Relaxed structures: Fm-3m ZrB12(111) on Fm-3m Cu(111)

1 cell of ZrB12(111) on 4 of Cu(111), with [1-10] along [10-1]; the film is strained by −3.4% and −3.4% in the plane and +0.4% along its normal. The learned potential PET-MAD placed the film on the substrate, for up to three pairs of terminations. DFT then relaxed up to 6 Å on each side of the interface, with the rest of the substrate held and the rest of the film rigid, and the same atoms of each slab alone.

The interface (36 B, 24 Cu and 3 Zr atoms), relaxed in r2SCAN+rVV10:
63
Lattice="5.0479 0 0 -2.5239 4.3716 0 0 0 38.4" pbc="T T F"
Cu 1.262 0.724 7.494
Cu 3.787 0.724 7.494
Cu 0.001 2.909 7.494
Cu 2.525 2.909 7.494
Cu 0 1.452 9.522
Cu 2.524 1.452 9.522
Cu -1.262 3.638 9.522
Cu 1.262 3.638 9.522
Cu 0.005 0.002 11.554
Cu 2.529 0.002 11.554
Cu -1.257 2.188 11.554
Cu 1.267 2.188 11.554
Cu 1.276 0.73 13.602
Cu 3.797 0.734 13.611
Cu 0.012 2.915 13.595
Cu 2.539 2.913 13.606
Cu 1.269 3.64 15.648
Cu 0.026 1.469 15.659
Cu 2.53 1.456 15.694
Cu -1.235 3.64 15.655
Cu 0.017 0.001 17.623
Cu 3.783 2.184 17.724
Cu 2.535 0.005 17.761
Cu 1.273 2.218 17.778
B 4.03 0.542 19.377
B -0.123 1.971 19.464
B -0.978 3.428 19.495
B 2.402 3.415 19.492
B 2.364 0.495 19.823
B 1.508 1.938 19.872
B 0.082 2.982 20.936
B 3.533 0.13 21.05
B 1.824 3.029 21.121
Zr 0.935 0.563 21.85
B -0.672 2.555 22.422
B 3.517 1.052 22.452
B 2.642 2.541 22.474
B 2.645 0.556 23.907
B 4.354 0.56 23.909
B 0.159 2.042 23.909
B 1.788 2.035 23.91
B -0.7 3.521 23.906
B 2.638 3.518 23.911
B -0.685 1.544 25.359
B 2.636 1.536 25.357
B -1.553 3.035 25.359
Zr 0.973 3.495 26.05
B 0.11 1.083 26.743
B 1.84 1.079 26.741
B -1.552 3.954 26.742
B 2.681 0.585 28.197
B 4.311 0.585 28.195
B 0.116 2.063 28.195
B 1.826 2.063 28.193
B -0.699 3.476 28.197
B 2.642 3.475 28.194
B 0.12 0.091 29.651
B 1.825 0.095 29.653
B 0.972 1.569 29.652
Zr 3.495 2.045 30.153
B 0.976 2.578 30.961
B 0.174 3.962 30.962
B 1.775 3.963 30.968

The strained slab of Fm-3m ZrB12(111) alone (36 B and 3 Zr atoms), relaxed in r2SCAN+rVV10:
39
Lattice="5.0479 0 0 -2.5239 4.3716 0 0 0 25.6" pbc="T T F"
B 3.963 0.632 6.974
B -0.174 2.02 7.037
B -1.09 3.495 7.212
B 2.327 3.576 7.177
B 1.42 1.981 7.417
B 2.351 0.486 7.508
B 0.044 3.075 8.566
B 3.604 0.141 8.659
B 1.806 2.96 8.765
Zr 0.927 0.591 9.531
B 3.565 1.061 10.101
B 2.626 2.518 10.13
B -0.685 2.601 10.079
B 2.652 0.572 11.567
B 4.361 0.576 11.569
B 0.166 2.057 11.569
B 1.796 2.051 11.569
B -0.693 3.537 11.566
B 2.645 3.534 11.571
B -0.678 1.56 13.019
B 2.644 1.552 13.017
B -1.546 3.051 13.019
Zr 0.98 3.511 13.71
B 0.118 1.099 14.403
B 1.847 1.095 14.401
B -1.545 3.97 14.402
B 2.688 0.601 15.857
B 4.319 0.601 15.855
B 0.123 2.079 15.855
B 1.833 2.079 15.853
B -0.692 3.492 15.857
B 2.649 3.491 15.854
B 0.127 0.107 17.311
B 1.832 0.111 17.313
B 0.98 1.585 17.312
Zr 3.502 2.06 17.813
B 0.984 2.594 18.621
B 0.181 3.978 18.621
B 1.782 3.979 18.628

The interface (36 B, 24 Cu and 3 Zr atoms), relaxed in r2SCAN+rVV10:
63
Lattice="5.0479 0 0 -2.5239 4.3716 0 0 0 38.4" pbc="T T F"
Cu 1.262 0.724 7.45
Cu 3.787 0.724 7.45
Cu 0.001 2.909 7.45
Cu 2.525 2.909 7.45
Cu 0 1.452 9.477
Cu 2.524 1.452 9.477
Cu -1.262 3.638 9.477
Cu 1.262 3.638 9.477
Cu 0.005 0.002 11.51
Cu 2.529 0.002 11.51
Cu -1.257 2.188 11.51
Cu 1.267 2.188 11.51
Cu 1.274 0.726 13.559
Cu 3.797 0.731 13.555
Cu 0.007 2.909 13.555
Cu 2.537 2.911 13.552
Cu 0.009 1.454 15.625
Cu 2.546 1.459 15.625
Cu -1.25 3.627 15.624
Cu 1.273 3.639 15.581
Cu 0.035 0 17.639
Cu 2.514 0.007 17.634
Cu 1.281 2.157 17.639
Cu -1.237 2.173 17.832
B 3.784 0.266 19.329
B 0.399 3.15 19.328
B 2.113 3.152 19.339
Zr 1.251 0.733 20.201
B 3.782 1.193 20.734
B -0.404 2.687 20.733
B 2.913 2.69 20.739
B 2.915 0.712 22.186
B 4.627 0.71 22.205
B 0.437 2.194 22.202
B 2.063 2.193 22.201
B -0.422 3.676 22.186
B 2.917 3.674 22.203
B 2.921 1.684 23.647
B -1.259 3.186 23.648
B -0.394 1.686 23.658
Zr 1.262 3.644 24.352
B 0.4 1.228 25.045
B 2.125 1.228 25.043
B -1.261 4.104 25.046
B 2.972 0.733 26.494
B 4.601 0.726 26.494
B 0.403 2.209 26.496
B 2.113 2.212 26.491
B -0.406 3.623 26.494
B 2.934 3.619 26.492
B 0.413 0.232 27.929
B 1.287 1.721 27.939
B 2.146 0.216 27.981
Zr 3.748 2.207 28.539
B 1.329 2.642 29.335
B 2.144 4.127 29.306
B 0.406 4.127 29.443
B 4.348 0.841 30.601
B 0.174 2.33 30.594
B 2.722 0.838 30.941
B -0.666 3.729 30.907
B 1.876 2.26 31.016
B 2.728 3.705 30.953

The strained slab of Fm-3m ZrB12(111) alone (36 B and 3 Zr atoms), relaxed in r2SCAN+rVV10:
39
Lattice="5.0479 0 0 -2.5239 4.3716 0 0 0 25.6" pbc="T T F"
B 3.756 0.205 6.991
B 0.436 3.195 6.985
B 2.034 3.191 7.017
Zr 1.241 0.736 7.77
B 3.769 1.212 8.304
B -0.429 2.684 8.301
B 2.913 2.688 8.317
B 2.895 0.72 9.748
B -0.442 3.685 9.747
B 4.609 0.717 9.776
B 0.418 2.202 9.772
B 2.047 2.199 9.774
B 2.902 3.68 9.776
B -0.408 1.691 11.229
B 2.907 1.685 11.218
B -1.27 3.193 11.219
Zr 1.25 3.647 11.924
B 0.388 1.231 12.617
B 2.114 1.231 12.615
B -1.272 4.107 12.618
B 2.96 0.736 14.066
B 4.59 0.729 14.066
B 0.392 2.212 14.068
B 2.101 2.215 14.063
B -0.417 3.626 14.066
B 2.922 3.622 14.064
B 0.402 0.235 15.501
B 1.276 1.724 15.512
B 2.135 0.219 15.553
Zr 3.737 2.21 16.111
B 1.318 2.645 16.907
B 2.133 4.13 16.878
B 0.395 4.13 17.015
B 4.337 0.844 18.173
B 0.163 2.333 18.166
B 2.711 0.842 18.513
B -0.678 3.732 18.479
B 2.716 3.708 18.526
B 1.865 2.263 18.588
